Relaxed structures from a DFT study of interstitial H in amorphous In-Ga-Zn oxide (In:Ga:Zn = 2:2:1)

They can include metastable forms and reference structures, such as a clean host or a free molecule. Learned potentials proposed many of the starting structures, and made any amorphous part.

A periodic cell (Ga28HIn28O98Zn14, charge -1), relaxed in HSE06:
169
Lattice="12.9777 0 0 0 12.9777 0 0 0 12.9777" pbc="T T T"
O 1.326 6.418 0.033
O 5.159 5.703 0.131
O 7.699 7.764 0.131
Ga 9.225 10.707 0.127
Ga 6.193 11.182 0.174
Zn 4.889 3.672 0.367
Zn 2.14 2.36 0.516
In 3.339 6.67 0.546
O 5.987 12.97 0.452
In 10.916 5.207 0.636
In 12.833 10.18 0.649
O 9.481 3.751 0.661
Ga 9.469 7.801 0.793
O 1.935 9.963 0.926
O 3.193 0.84 1.044
O 4.722 10.294 1.038
O 12.723 12.324 1.1
O 9.086 0.803 1.154
O 7.708 10.908 1.185
O 9.985 9.495 1.34
In 6.503 6.693 1.493
Ga 0.511 6.867 1.649
O 12.479 8.379 1.727
O 12.477 5.38 1.982
O 9.852 6.458 1.987
O 4.681 7.517 2.108
In 7.323 0.138 2.159
O 1.688 3.237 2.203
O 4.691 3.497 2.293
In 9.59 2.491 2.351
O 7.16 4.967 2.407
O 2.178 6.67 2.361
O 11.673 2.562 2.531
Ga 4.793 9.296 2.614
Zn 3.876 0.224 2.653
Ga 0.041 3.825 2.745
Ga 2.075 10.398 2.749
Zn 8.146 9.784 2.929
O 7.56 2.112 2.971
O 7.569 7.644 3.041
O 0.266 10.555 2.986
Ga 12.585 12.328 2.979
Ga 6.349 3.499 3.075
Ga 3.164 3.287 3.304
O 5.63 0.025 3.392
In 11.368 9.364 3.359
O 11.006 11.586 3.528
In 8.737 5.815 3.566
O 3.244 9.285 3.637
O 2.749 11.883 3.568
O 6.149 9.757 3.691
O 8.137 11.823 3.731
In 3.347 6.719 3.983
O 0.173 0.617 4.148
O 9.39 3.879 4.095
O 3.455 1.668 4.16
O 9.525 9.216 4.213
O 9.896 1.187 4.448
O 12.916 3.912 4.561
O 3.012 4.6 4.553
Ga 9.69 12.319 4.588
In 11.763 2.082 4.684
Zn 6.491 11.438 4.742
O 6.158 3.344 4.925
O 12.267 8.199 4.91
In 6.762 7.96 4.999
Zn 1.837 0.992 5.058
O 5.107 6.665 5.054
In 5.288 1.19 5.168
In 8.305 2.459 5.256
In 3.395 11.031 5.416
O 8.072 6.316 5.462
O 2.373 7.327 5.668
Ga 0.918 8.368 5.843
O 7.232 0.85 5.914
Zn 5.491 4.929 5.933
Zn 9.16 9.852 6.002
O 5.146 12.093 5.953
O 7.211 9.663 6.147
O 1.44 10.102 6.055
Ga 2.453 4.051 6.307
Ga 12.405 4.556 6.253
O 9.717 11.673 6.312
O 10.956 5.75 6.368
O 2.258 12.591 6.398
Ga 11.42 7.536 6.474
O 1.902 2.303 6.583
O 11.747 2.87 6.617
O 4.079 9.562 6.753
O 1.047 5.071 6.907
In 8.905 5.183 6.941
Zn 3.895 7.396 6.896
O 10.047 8.531 7.145
In 0.555 11.623 7.143
O 11.98 12.854 7.097
O 8.855 3.176 7.164
O 4.005 4.49 7.165
O 4.864 1.556 7.313
O 0.015 7.862 7.387
O 5.743 7.591 7.525
O 6.594 4.812 7.687
In 6.559 0.3 7.805
In 5.958 9.688 7.833
In 2.965 0.946 7.951
Ga 10.271 12.513 7.951
In 12.453 1.72 8.15
In 2.715 9.679 8.323
In 5.245 3.324 8.487
O 8.484 12.885 8.524
Ga 6.528 6.395 8.614
O 8.428 6.455 8.58
In 0.88 6.371 8.684
O 2.756 7.546 8.677
Ga 9.207 8.191 8.698
H 12.311 5.46 8.797
O 0.942 10.527 8.893
O 6.236 11.525 8.917
O 1.121 0.587 8.972
O 10.645 1.13 8.966
O 3.357 11.986 8.97
In 8.933 2.273 9.115
O 7.785 9.26 9.165
O 6.785 1.987 9.285
O 10.413 11.162 9.363
O 4.461 9.596 9.512
O 3.181 2.52 9.57
O 12.858 2.939 9.776
In 8.255 11.301 9.935
O 10.088 3.886 10.023
O 10.209 7.521 10.037
O 4.943 4.602 10.131
Zn 4.046 7.795 10.211
Ga 4.754 11.402 10.181
O 1.905 5.192 10.343
Zn 9.462 5.69 10.293
O 6.031 7.142 10.308
In 1.665 11.949 10.252
Zn 1.447 2.054 10.375
Ga 3.284 4.042 10.654
O 0.092 7.172 10.66
O 4.926 0.18 10.909
Ga 11.324 11.148 10.926
Ga 11.499 3.131 10.955
Ga 11.537 7.913 11.216
In 7.173 8.657 11.259
O 12.882 12.067 11.298
In 6.651 1.162 11.4
O 8.664 2.073 11.363
Zn 6.103 5.452 11.405
O 7.997 5.184 11.492
Ga 0.594 5.635 11.537
O 8.865 9.854 11.523
O 5.99 10.396 11.528
O 3.189 11.284 11.616
O 8.071 12.571 11.578
O 11.92 9.621 11.812
O 1.159 1.4 12.149
O 11.237 1.563 12.063
O 12.19 4.493 12.068
O 3.62 8.179 12.095
Ga 9.536 0.66 12.334
Ga 8.198 3.59 12.341
O 3.194 3.665 12.449
O 10.461 11.921 12.429
Zn 4.022 0.144 12.566
Ga 12.643 0.45 12.57
O 6.48 2.919 12.599
O 10.666 7.016 12.575
Ga 3.384 9.863 12.747

A periodic cell (Ga28HIn28O98Zn14, charge -1), relaxed in r2SCAN:
169
Lattice="12.9777 0 0 0 12.9777 0 0 0 12.9777" pbc="T T T"
O 5.266 5.684 0.073
O 7.829 7.804 0.147
Ga 9.289 10.756 0.124
Ga 6.21 11.046 0.204
Zn 4.917 3.683 0.389
In 3.302 6.412 0.423
O 6.011 12.843 0.477
Zn 2.161 2.451 0.573
In 10.915 5.176 0.607
In 12.753 10.132 0.609
O 9.494 3.711 0.728
Ga 9.606 7.849 0.77
O 1.893 9.916 0.902
O 4.725 10.177 1.04
O 3.311 0.978 1.057
O 12.772 12.315 1.122
O 9.095 0.776 1.164
O 10.252 9.553 1.221
O 7.762 10.778 1.188
In 6.528 6.727 1.457
Ga 0.513 6.819 1.554
O 12.547 8.343 1.758
O 12.474 5.345 1.958
O 9.897 6.493 1.973
O 4.634 7.405 2.08
In 7.287 0.143 2.173
O 2.162 6.353 2.244
O 1.68 3.22 2.289
O 4.637 3.575 2.334
In 9.598 2.455 2.412
O 7.16 4.974 2.394
O 11.688 2.569 2.621
Ga 4.737 9.178 2.62
Zn 3.814 0.197 2.676
Ga 2.023 10.293 2.742
Ga 0.043 3.848 2.813
O 7.528 2.122 2.991
O 7.543 7.686 3.043
Zn 8.039 9.775 2.966
O 0.234 10.536 3.008
Ga 12.594 12.319 2.988
Ga 6.32 3.526 3.085
In 11.346 9.376 3.326
O 5.58 0.024 3.414
Ga 3.145 3.298 3.398
In 8.746 5.838 3.532
O 10.977 11.618 3.481
O 2.811 11.745 3.538
O 3.128 9.069 3.575
O 6.032 9.729 3.738
O 8.101 11.833 3.713
In 3.253 6.737 3.914
O 9.364 3.895 4.137
O 0.19 0.604 4.168
O 3.382 1.645 4.219
O 9.489 9.267 4.193
O 9.87 1.199 4.423
O 0.001 3.958 4.648
Ga 9.67 12.326 4.558
In 11.769 2.051 4.738
O 2.998 4.562 4.724
O 12.195 8.128 4.846
Zn 6.479 11.436 4.793
O 6.064 3.326 4.931
O 5.025 6.659 5.055
In 6.798 8.006 5.075
Zn 1.786 1.011 5.155
In 5.239 1.16 5.191
In 8.256 2.439 5.249
O 8.167 6.404 5.422
In 3.339 11.01 5.477
O 2.302 7.265 5.699
Ga 0.844 8.351 5.798
O 7.206 0.799 5.901
Zn 5.21 4.841 5.892
O 1.331 10.106 5.897
Zn 9.169 9.944 5.999
O 5.097 12.063 6.02
O 7.228 9.96 6.057
Ga 12.299 4.579 6.278
O 9.796 11.739 6.304
Ga 2.271 4.053 6.447
Ga 11.293 7.526 6.392
O 2.26 12.604 6.443
O 10.869 5.734 6.481
O 11.633 2.897 6.633
Zn 4.107 7.526 6.642
O 1.7 2.292 6.734
O 3.992 9.51 6.81
In 8.744 5.138 6.906
O 12.067 12.94 7.033
O 9.963 8.546 7.102
In 0.558 11.577 7.146
O 8.74 3.131 7.183
O 0.863 5.057 7.193
O 6.202 7.819 7.196
O 4.848 1.578 7.335
O 3.84 4.411 7.325
O 12.857 7.827 7.33
O 6.454 4.859 7.557
In 6.587 0.331 7.831
In 5.959 9.846 7.761
Ga 10.38 12.602 7.933
In 2.989 0.914 8.05
In 12.614 1.797 8.093
H 3.951 5.788 8.388
In 5.287 3.305 8.535
Ga 6.35 6.493 8.458
O 4.298 6.702 8.549
In 2.579 9.218 8.454
O 8.569 12.975 8.52
O 8.337 6.383 8.559
In 1.155 6.691 8.629
Ga 9.084 8.12 8.613
O 0.966 10.507 8.879
O 10.786 1.194 8.98
O 6.283 11.575 8.968
O 3.438 12.038 9.033
O 1.137 0.581 9.069
In 8.986 2.239 9.121
O 7.815 9.349 9.12
O 6.804 1.976 9.326
O 10.515 11.231 9.319
O 4.461 9.546 9.472
O 3.184 2.508 9.705
O 12.937 3.052 9.758
In 8.36 11.326 9.898
O 10.132 3.894 9.956
O 9.974 7.54 10.098
O 5.002 4.498 10.236
Zn 9.367 5.638 10.235
Ga 4.785 11.361 10.22
O 1.973 5.31 10.278
O 12.723 6.781 10.27
O 6.264 7.156 10.292
Zn 4.377 7.803 10.341
In 1.739 11.877 10.254
Zn 1.434 2.033 10.446
Ga 3.281 4.076 10.698
Ga 11.516 3.087 10.903
Ga 11.412 11.126 10.892
O 4.962 0.15 10.965
Ga 11.479 7.859 11.079
In 7.404 8.654 11.228
In 6.695 1.111 11.44
O 8.694 2.077 11.388
Zn 6.207 5.463 11.353
Ga 0.537 5.559 11.423
O 0.002 12.02 11.363
O 9.041 9.901 11.494
O 6.068 10.32 11.517
O 8.064 5.142 11.589
O 12.057 9.526 11.634
O 8.16 12.544 11.598
O 3.265 11.209 11.65
O 11.281 1.545 12.041
O 12.207 4.408 12.073
O 3.623 8.07 12.088
O 1.165 1.48 12.242
Ga 9.598 0.657 12.345
Ga 8.189 3.541 12.434
O 10.577 11.922 12.426
Zn 4.068 0.115 12.62
Ga 12.687 0.433 12.598
O 3.133 3.963 12.57
O 10.806 7.022 12.574
O 6.491 2.823 12.724
O 1.214 6.541 12.824
Ga 3.364 9.755 12.767

A periodic cell (Ga28HIn28O98Zn14, charge -1), relaxed in HSE06:
169
Lattice="12.9777 0 0 0 12.9777 0 0 0 12.9777" pbc="T T T"
O 5.245 5.689 0.067
O 7.827 7.784 0.141
Ga 9.301 10.726 0.129
Ga 6.225 11.046 0.205
Zn 4.91 3.684 0.384
In 3.326 6.479 0.448
O 6.023 12.831 0.507
Zn 2.166 2.413 0.574
In 10.923 5.172 0.61
In 12.774 10.124 0.616
O 9.495 3.72 0.713
Ga 9.601 7.828 0.774
O 1.899 9.943 0.911
O 4.73 10.186 1.04
O 3.283 0.922 1.075
O 12.748 12.292 1.115
O 9.083 0.791 1.162
O 10.249 9.525 1.226
O 7.773 10.755 1.177
In 6.532 6.721 1.451
Ga 0.528 6.82 1.556
O 12.573 8.352 1.769
O 12.489 5.345 1.939
O 9.889 6.47 1.972
O 4.658 7.416 2.057
In 7.286 0.157 2.182
O 2.179 6.377 2.249
O 1.68 3.212 2.291
O 4.642 3.552 2.333
In 9.588 2.467 2.398
O 7.146 4.977 2.39
O 11.671 2.59 2.612
Ga 4.74 9.18 2.613
Zn 3.819 0.188 2.705
Ga 0.045 3.849 2.804
Ga 2.029 10.287 2.76
O 7.531 2.128 2.982
O 7.539 7.672 3.044
Zn 8.045 9.773 2.964
O 0.244 10.544 3.023
Ga 12.593 12.319 2.985
Ga 6.32 3.522 3.081
In 11.361 9.384 3.335
O 5.593 0.044 3.434
Ga 3.147 3.295 3.395
In 8.73 5.832 3.524
O 3.128 9.035 3.54
O 10.984 11.619 3.485
O 2.843 11.71 3.573
O 6.039 9.72 3.727
O 8.102 11.847 3.704
In 3.241 6.743 3.929
O 9.342 3.894 4.115
O 0.183 0.619 4.153
O 3.391 1.65 4.23
O 9.505 9.274 4.178
O 9.872 1.206 4.425
Ga 9.671 12.332 4.548
O 12.95 3.969 4.632
In 11.763 2.066 4.712
O 2.988 4.567 4.71
Zn 6.472 11.43 4.777
O 6.071 3.334 4.923
O 12.2 8.153 4.868
O 5.019 6.673 5.048
In 6.796 8.001 5.067
Zn 1.78 1.024 5.16
In 5.246 1.172 5.203
In 8.265 2.45 5.249
O 8.162 6.398 5.411
In 3.341 11.042 5.524
O 2.301 7.283 5.698
Ga 0.845 8.364 5.82
O 7.202 0.841 5.919
Zn 5.232 4.854 5.886
O 1.344 10.112 5.937
O 7.223 9.942 6.047
Zn 9.168 9.933 5.989
O 5.112 12.075 6.024
Ga 12.312 4.569 6.281
O 9.782 11.735 6.287
Ga 2.29 4.061 6.446
Ga 11.302 7.524 6.402
O 10.883 5.731 6.481
O 2.255 12.62 6.457
O 11.673 2.875 6.617
Zn 4.108 7.536 6.642
O 1.729 2.306 6.722
O 3.992 9.525 6.822
In 8.752 5.166 6.907
O 9.964 8.536 7.104
O 12.059 12.89 7.069
O 8.757 3.166 7.168
O 0.876 5.062 7.185
O 6.198 7.828 7.191
In 0.58 11.583 7.181
O 4.851 1.582 7.346
O 3.862 4.418 7.312
O 12.861 7.816 7.341
O 6.466 4.876 7.563
In 6.579 0.323 7.828
In 5.962 9.846 7.756
Ga 10.352 12.571 7.928
In 2.976 0.951 8.056
In 12.568 1.76 8.104
H 3.975 5.792 8.388
In 5.309 3.316 8.511
Ga 6.353 6.51 8.457
O 4.312 6.704 8.548
In 2.575 9.194 8.455
O 8.542 12.935 8.513
O 8.34 6.401 8.555
In 1.157 6.684 8.638
Ga 9.097 8.132 8.627
O 10.734 1.181 8.941
O 1.006 10.506 8.892
O 6.265 11.565 8.954
O 1.117 0.573 9.05
In 8.978 2.252 9.101
O 7.817 9.346 9.132
O 3.433 12.098 9.058
O 6.819 1.982 9.302
O 10.499 11.223 9.335
O 4.436 9.566 9.469
O 3.15 2.495 9.694
O 12.895 3.015 9.751
In 8.347 11.324 9.906
O 10.118 3.886 9.963
O 10.011 7.528 10.081
O 4.997 4.472 10.218
Zn 9.357 5.638 10.233
Ga 4.775 11.382 10.211
O 1.964 5.279 10.275
O 12.759 6.802 10.3
O 6.262 7.164 10.297
Zn 4.383 7.829 10.345
In 1.739 11.891 10.255
Zn 1.403 2.023 10.443
Ga 3.281 4.049 10.688
Ga 11.5 3.088 10.915
Ga 11.402 11.122 10.901
O 4.992 0.145 10.991
Ga 11.489 7.855 11.092
In 7.387 8.662 11.24
Zn 6.188 5.456 11.343
O 12.969 12.02 11.344
In 6.705 1.129 11.416
O 8.691 2.076 11.38
Ga 0.556 5.559 11.437
O 9.023 9.894 11.496
O 6.062 10.314 11.524
O 8.046 5.133 11.573
O 3.259 11.225 11.647
O 8.144 12.555 11.583
O 12.044 9.528 11.66
O 11.266 1.533 12.036
O 12.203 4.419 12.063
O 3.613 8.102 12.091
O 1.138 1.468 12.242
Ga 9.58 0.651 12.346
Ga 8.191 3.541 12.42
O 10.554 11.917 12.422
O 3.142 3.882 12.541
Zn 4.092 0.096 12.645
Ga 12.671 0.418 12.591
O 10.803 7.012 12.579
O 6.492 2.829 12.699
O 1.248 6.525 12.839
Ga 3.367 9.785 12.771
